Relaxed point defects in InP (P63mc)

Each is one defect in a periodic cell, named by the atoms that it adds and removes. Nearby atoms may have rearranged, and its site needn't be the most stable one. Unless it was free, the lattice is the bulk crystal's, which may come from another functional.

One interstitial Co atom (CoIn36P36, net moment 1 μB), relaxed in r2SCAN with the lattice free:
73
Lattice="-6.2433 -10.8788 0.0369 -12.4865 0 0 0 0.0464 -13.7037" pbc="T T T"
In -10.408 -8.386 -13.658
In -12.473 -4.747 -13.679
In -8.343 -4.747 -13.679
In -4.164 -4.747 -13.674
In -6.26 -1.136 -13.69
In -2.069 -1.136 -13.69
In -10.408 -1.126 -13.624
Co -16.651 -9.071 -12.452
P -14.682 -8.435 -11.158
P -6.133 -8.435 -11.158
P -10.408 -8.454 -11.098
P -12.509 -4.858 -11.118
P -8.306 -4.858 -11.118
P -4.164 -4.764 -11.115
P -10.408 -1.318 -11.062
P -6.267 -1.179 -11.128
P -2.062 -1.179 -11.128
In -12.559 -9.631 -10.29
In -8.256 -9.631 -10.29
In -14.61 -6.047 -10.27
In -10.408 -6.037 -10.261
In -6.205 -6.047 -10.27
In -4.164 -2.35 -10.268
In -12.519 -2.466 -10.242
In -8.296 -2.466 -10.242
In -16.651 -9.845 -10.043
P -12.496 -9.638 -7.706
P -8.319 -9.638 -7.706
P -14.576 -6.012 -7.697
P -10.408 -6.015 -7.694
P -6.24 -6.012 -7.697
P -12.501 -2.399 -7.682
P -8.315 -2.399 -7.682
P -4.164 -2.372 -7.702
P -16.651 -9.66 -7.556
In -14.54 -8.407 -6.809
In -10.408 -8.43 -6.848
In -6.275 -8.407 -6.809
In -12.491 -4.809 -6.832
In -8.325 -4.809 -6.832
In -4.164 -4.785 -6.845
In -10.408 -1.224 -6.808
In -6.244 -1.161 -6.839
In -2.084 -1.161 -6.839
P -10.408 -8.426 -4.274
P -12.475 -4.787 -4.27
P -8.34 -4.787 -4.27
P -4.164 -4.773 -4.283
P -10.408 -1.174 -4.25
P -6.251 -1.165 -4.271
P -2.078 -1.165 -4.271
P -14.556 -8.405 -4.244
P -6.259 -8.405 -4.244
In -16.651 -9.619 -3.434
In -12.48 -9.633 -3.385
In -8.336 -9.633 -3.385
In -14.568 -5.977 -3.43
In -10.408 -6.019 -3.401
In -6.247 -5.977 -3.43
In -12.49 -2.382 -3.39
In -8.326 -2.382 -3.39
In -4.164 -2.368 -3.406
P -16.651 -9.693 -0.852
P -14.559 -5.945 -0.876
P -6.256 -5.945 -0.876
P -12.486 -9.643 -0.821
P -8.33 -9.643 -0.821
P -10.408 -6.028 -0.836
P -12.473 -2.388 -0.827
P -8.343 -2.388 -0.827
P -4.164 -2.376 -0.842
In -14.515 -8.327 -0.042
In -6.301 -8.327 -0.042
